Relaxed structures: Fm-3m LaMg3(100) on C2/c Y2MoO6(100)

2 cells of LaMg3(100) on 1 of Y2MoO6(100), with [011] along [001]; the film is strained by +4.0% and +1.0% in the plane and −2.1% along its normal. The learned potential PET-MAD placed the film on the substrate, for up to three pairs of terminations. DFT then relaxed up to 6 Å on each side of the interface, with the rest of the substrate held and the rest of the film rigid, and the same atoms of each slab alone.

The slab of C2/c Y2MoO6(100) alone (12 Mo, 72 O and 24 Y atoms), relaxed in r2SCAN+rVV10:
108
Lattice="5.3349 0 0 0 10.9804 0 0 0 36" pbc="T T F"
O 3.603 5.005 6.575
O 0.936 5.978 6.578
O 0.017 2.882 6.674
O 2.686 8.1 6.674
Mo 4.388 4.005 7.689
Mo 1.724 6.979 7.688
Y 1.41 1.5 7.866
Y 4.078 9.481 7.866
O 3.019 3.053 8.483
O 0.352 7.928 8.483
O 2.925 0.168 8.692
O 0.258 10.813 8.687
O 5.158 5.09 8.954
O 2.49 5.893 8.956
O 0.397 2.539 9.312
O 3.063 8.442 9.312
Y 1.598 4.097 10.221
Y 4.266 6.885 10.219
Y 4.227 1.208 10.264
Y 1.561 9.774 10.262
O 2.837 2.594 11.365
O 0.168 8.388 11.365
O 3.375 5.149 11.492
O 0.707 5.832 11.491
O 0.273 0.193 11.645
O 2.94 10.788 11.646
O 0.076 3.07 11.89
O 2.744 7.911 11.89
Mo 4.012 3.936 12.643
Mo 1.344 7.044 12.643
Y 1.73 1.275 12.866
Y 4.397 9.706 12.866
O 2.785 3.242 13.803
O 0.117 7.738 13.803
O 4.827 4.932 13.901
O 2.159 6.049 13.901
O 3.52 0.559 14.351
O 0.227 2.248 14.449
O 2.895 8.732 14.449
O 0.852 10.422 14.351
Y 1.282 4.216 15.386
Y 3.95 6.765 15.386
Mo 4.335 1.554 15.609
Mo 1.667 9.427 15.609
O 2.936 2.421 16.362
O 0.268 8.56 16.362
O 2.734 5.289 16.579
O 0.066 5.691 16.579
O 4.976 0.342 16.76
O 2.309 10.639 16.76
O 0.18 2.897 16.868
O 2.848 8.083 16.868
Y 1.448 1.484 17.998
Y 4.116 4.308 17.998
Y 1.448 6.672 17.998
Y 4.116 9.496 17.998
O 2.717 2.897 19.128
O 0.049 8.083 19.128
O 3.255 0.342 19.236
O 0.588 10.639 19.236
O 0.163 5.289 19.417
O 2.831 5.691 19.417
O 5.296 2.421 19.633
O 2.629 8.56 19.633
Mo 3.897 1.554 20.386
Mo 1.23 9.427 20.386
Y 1.615 4.216 20.61
Y 4.282 6.765 20.61
O 2.67 2.248 21.547
O 0.002 8.732 21.547
O 4.712 0.559 21.645
O 2.045 10.422 21.645
O 3.405 4.932 22.094
O 0.738 6.049 22.094
O 0.113 3.242 22.193
O 2.78 7.738 22.193
Y 1.167 1.275 23.129
Y 3.835 9.706 23.129
Mo 4.22 3.936 23.353
Mo 1.553 7.044 23.353
O 2.815 3.078 24.057
O 0.147 7.902 24.056
O 2.629 0.198 24.35
O 5.296 10.782 24.35
O 4.856 5.148 24.51
O 2.188 5.832 24.51
O 0.053 2.596 24.628
O 2.721 8.384 24.628
Y 4.019 1.198 25.733
Y 1.351 9.781 25.733
Y 1.293 4.098 25.768
Y 3.96 6.881 25.768
O 2.514 2.544 26.667
O 5.183 8.434 26.667
O 3.072 5.093 27.032
O 0.405 5.885 27.032
O 5.334 0.156 27.297
O 2.667 10.822 27.298
O 5.224 3.046 27.499
O 2.559 7.93 27.5
Y 1.506 1.496 28.119
Y 4.174 9.481 28.119
Mo 3.845 3.997 28.284
Mo 1.179 6.981 28.284
O 2.883 2.877 29.3
O 0.218 8.101 29.299
O 4.614 4.997 29.408
O 1.947 5.978 29.408

The strained slab of Fm-3m LaMg3(100) alone (8 La and 24 Mg atoms), relaxed in r2SCAN+rVV10:
32
Lattice="5.3349 0 0 0 10.9804 0 0 0 25.92" pbc="T T F"
La 1.396 4.143 6.479
La 1.396 9.632 6.479
Mg 4.062 1.398 6.683
Mg 4.062 6.889 6.683
Mg 1.395 1.397 8.326
Mg 1.395 6.887 8.327
Mg 4.064 4.144 8.372
Mg 4.064 9.634 8.372
La 4.063 1.399 10.198
Mg 1.396 4.142 10.171
La 4.063 6.889 10.198
Mg 1.396 9.633 10.171
Mg 1.396 1.399 12.05
Mg 4.063 4.144 11.993
Mg 1.396 6.889 12.05
Mg 4.063 9.634 11.993
Mg 4.064 1.4 13.849
La 1.396 4.144 13.849
Mg 4.064 6.89 13.849
La 1.396 9.634 13.849
Mg 1.4 1.398 15.586
Mg 1.4 6.888 15.586
Mg 4.067 4.146 15.656
Mg 4.067 9.637 15.656
La 4.063 1.4 17.41
La 4.063 6.89 17.41
Mg 1.397 4.137 17.461
Mg 1.397 9.627 17.461
Mg 1.392 1.389 19.34
Mg 4.066 4.141 19.3
Mg 1.392 6.879 19.34
Mg 4.066 9.631 19.3

The interface (8 La, 24 Mg, 12 Mo, 72 O and 24 Y atoms), relaxed in r2SCAN+rVV10:
140
Lattice="5.3349 0 0 0 10.9804 0 0 0 50.4" pbc="T T F"
O 3.603 5.005 7.154
O 0.936 5.978 7.157
O 0.017 2.882 7.253
O 2.686 8.1 7.253
Mo 4.388 4.005 8.268
Mo 1.724 6.979 8.267
Y 1.41 1.5 8.445
Y 4.078 9.481 8.445
O 3.019 3.053 9.062
O 0.352 7.928 9.062
O 2.925 0.168 9.271
O 0.258 10.813 9.265
O 5.158 5.09 9.533
O 2.49 5.893 9.535
O 0.397 2.539 9.891
O 3.063 8.442 9.891
Y 4.227 1.208 10.843
Y 1.598 4.097 10.8
Y 4.266 6.885 10.798
Y 1.561 9.774 10.841
O 2.837 2.594 11.944
O 0.168 8.388 11.944
O 3.375 5.149 12.071
O 0.707 5.832 12.07
O 0.273 0.193 12.224
O 2.94 10.788 12.225
O 0.076 3.07 12.469
O 2.744 7.911 12.469
Mo 4.012 3.936 13.222
Mo 1.344 7.044 13.222
Y 1.73 1.275 13.445
Y 4.397 9.706 13.445
O 2.785 3.242 14.382
O 0.117 7.738 14.382
O 4.827 4.932 14.48
O 2.159 6.049 14.48
O 3.52 0.559 14.93
O 0.852 10.422 14.93
O 0.227 2.248 15.028
O 2.895 8.732 15.028
Y 1.282 4.216 15.965
Y 3.95 6.765 15.965
Mo 4.335 1.554 16.188
Mo 1.667 9.427 16.188
O 2.936 2.421 16.941
O 0.268 8.56 16.941
O 2.734 5.289 17.158
O 0.066 5.691 17.158
O 4.976 0.342 17.339
O 2.309 10.639 17.339
O 0.18 2.897 17.447
O 2.848 8.083 17.447
Y 1.448 1.484 18.577
Y 4.116 4.308 18.577
Y 1.448 6.672 18.577
Y 4.116 9.496 18.577
O 2.717 2.897 19.707
O 0.049 8.083 19.707
O 3.255 0.342 19.815
O 0.588 10.639 19.815
O 0.163 5.289 19.996
O 2.831 5.691 19.996
O 5.296 2.421 20.212
O 2.629 8.56 20.212
Mo 3.897 1.554 20.965
Mo 1.23 9.427 20.965
Y 1.615 4.216 21.189
Y 4.282 6.765 21.189
O 2.67 2.248 22.126
O 0.002 8.732 22.126
O 4.712 0.559 22.224
O 2.045 10.422 22.224
O 3.405 4.932 22.673
O 0.738 6.049 22.673
O 0.113 3.242 22.772
O 2.78 7.738 22.772
Y 1.167 1.275 23.708
Y 3.835 9.706 23.708
Mo 4.22 3.936 23.932
Mo 1.553 7.044 23.932
O 0.187 7.948 24.75
O 2.863 3.026 24.757
O 2.559 0.156 24.894
O 5.225 10.829 24.887
O 4.974 5.141 25.066
O 2.308 5.832 25.067
O 2.795 8.39 25.291
O 0.129 2.58 25.381
Y 3.889 1.208 26.241
Y 1.22 9.715 26.202
Y 1.437 4.136 26.259
Y 4.072 6.853 26.251
O 5.226 8.311 27.514
O 2.548 2.67 27.58
O 3.421 5.099 27.579
O 5.185 0.091 27.683
O 0.673 5.764 27.663
O 2.533 10.758 27.673
Y 1.302 1.266 28.687
Mo 1.085 7.19 28.75
Y 3.921 9.556 28.76
Mo 3.357 4.074 29.029
O 4.894 2.675 29.229
O 2.086 5.6 29.917
Mg 0.774 4.12 29.951
O 2.38 8.272 30.073
O 5.212 8.159 30.204
Mg 3.7 6.803 30.256
O 2.352 2.771 30.384
Mg 3.995 1.528 30.625
O 4.48 4.99 30.569
Mg 1.21 9.708 30.836
La 1.069 6.806 31.899
La 1.424 1.615 32.409
Mg 3.921 4.35 32.458
Mg 3.911 10.021 32.532
Mg 3.794 7.103 34.085
Mg 1.24 9.647 34.073
Mg 4.022 1.654 34.232
Mg 1.241 4.38 34.208
Mg 1.239 1.621 35.992
La 3.906 4.365 35.993
Mg 1.239 7.111 35.992
La 3.906 9.855 35.993
Mg 3.906 1.62 37.792
Mg 1.239 4.365 37.849
Mg 3.906 7.11 37.792
Mg 1.239 9.855 37.849
La 1.233 1.621 39.589
Mg 3.911 4.362 39.631
La 1.233 7.112 39.589
Mg 3.911 9.852 39.631
Mg 3.904 1.615 41.439
Mg 1.248 4.366 41.383
Mg 3.904 7.106 41.439
Mg 1.248 9.856 41.383
Mg 1.235 1.615 43.023
Mg 1.235 7.105 43.023
La 3.911 4.36 43.272
La 3.911 9.85 43.272

The strained slab of Fm-3m LaMg3(100) alone (8 La and 24 Mg atoms), relaxed in r2SCAN+rVV10:
32
Lattice="5.3349 0 0 0 10.9804 0 0 0 25.92" pbc="T T F"
Mg 3.858 1.543 6.468
Mg 1.195 4.292 6.505
Mg 3.858 7.033 6.468
Mg 1.195 9.782 6.505
Mg 3.861 4.29 8.409
Mg 3.861 9.78 8.409
La 1.192 1.547 8.472
La 1.192 7.037 8.472
Mg 1.193 4.293 10.247
Mg 1.193 9.783 10.247
Mg 3.86 1.546 10.302
Mg 3.86 7.037 10.302
Mg 1.193 1.548 12.067
La 3.86 4.292 12.068
Mg 1.193 7.038 12.067
La 3.86 9.782 12.068
Mg 3.86 1.547 13.867
Mg 1.192 4.292 13.924
Mg 3.86 7.037 13.867
Mg 1.192 9.782 13.924
La 1.187 1.549 15.663
Mg 3.864 4.289 15.706
La 1.187 7.039 15.663
Mg 3.864 9.78 15.706
Mg 3.857 1.542 17.514
Mg 1.202 4.293 17.458
Mg 3.857 7.033 17.514
Mg 1.202 9.783 17.458
Mg 1.188 1.542 19.097
Mg 1.188 7.032 19.097
La 3.865 4.287 19.347
La 3.865 9.777 19.347
